Relaxed surfaces of Hf4N3 (C2/m)

Miller indices refer to the conventional cell with roughly a = 10.6 Å, b = 3.2 Å, c = 5.5 Å, beta = 100.0°. A slab's termination, or an adsorbate's site, needn't be the most stable one. Unless it was free, the lattice is the bulk crystal's, which may come from another functional.

A (001) slab (8 Hf and 6 N atoms), relaxed in r2SCAN:
14
Lattice="3.2049 0 0 -1.6024 5.3248 0 0 0 24.428" pbc="T T F"
Hf 0 4.941 7.634
N 1.602 3.536 8.18
Hf 0 2.113 8.808
N 1.602 0.582 9.474
Hf 1.602 4.479 10.282
N 0 2.993 10.807
Hf 1.602 1.56 11.49
Hf 0 3.765 12.938
N 1.602 2.332 13.621
Hf 0 0.846 14.146
N 0 4.742 14.954
Hf 1.602 3.212 15.62
N 0 1.789 16.248
Hf 1.602 0.384 16.794

A (001) slab with H added as an adsorbate (1 H, 24 Hf and 18 N atoms), relaxed in r2SCAN with the first 21 atoms held:
43
Lattice="-4.8073 5.3248 0 -4.8073 -5.3248 0 0 0 24.428" pbc="T T F"
Hf -8.012 -0.384 6.384
Hf -4.807 -0.384 6.384
Hf -1.602 -0.384 6.384
N -6.41 -1.789 6.93
N -3.205 -1.789 6.93
N -4.807 3.536 6.93
Hf -4.807 -3.212 7.558
Hf -6.41 2.113 7.558
Hf -3.205 2.113 7.558
N -8.012 0.582 8.224
N -4.807 0.582 8.224
N -1.602 0.582 8.224
Hf -6.41 -0.846 9.032
Hf -3.205 -0.846 9.032
Hf -4.807 4.479 9.032
N -4.807 -2.332 9.557
N -6.41 2.993 9.557
N -3.205 2.993 9.557
Hf -8.012 1.56 10.24
Hf -4.807 1.56 10.24
Hf -1.602 1.56 10.24
Hf -8.008 -1.56 11.684
Hf -4.807 -1.563 11.688
Hf -1.607 -1.56 11.684
N -6.412 -3.001 12.362
N -3.203 -3.001 12.362
N -4.807 2.312 12.353
Hf -4.807 -4.482 12.891
Hf -6.418 0.829 12.905
Hf -3.197 0.829 12.905
N -8.029 -0.601 13.706
N -4.807 -0.596 13.701
N -1.585 -0.601 13.706
Hf -4.807 3.172 14.326
Hf -6.407 -2.126 14.368
Hf -3.208 -2.126 14.368
N -4.807 -3.544 15.011
N -6.395 1.789 15.01
N -3.219 1.788 15.011
Hf -7.987 0.399 15.526
Hf -4.807 0.363 15.546
Hf -1.627 0.399 15.526
H -4.808 4.539 16.095
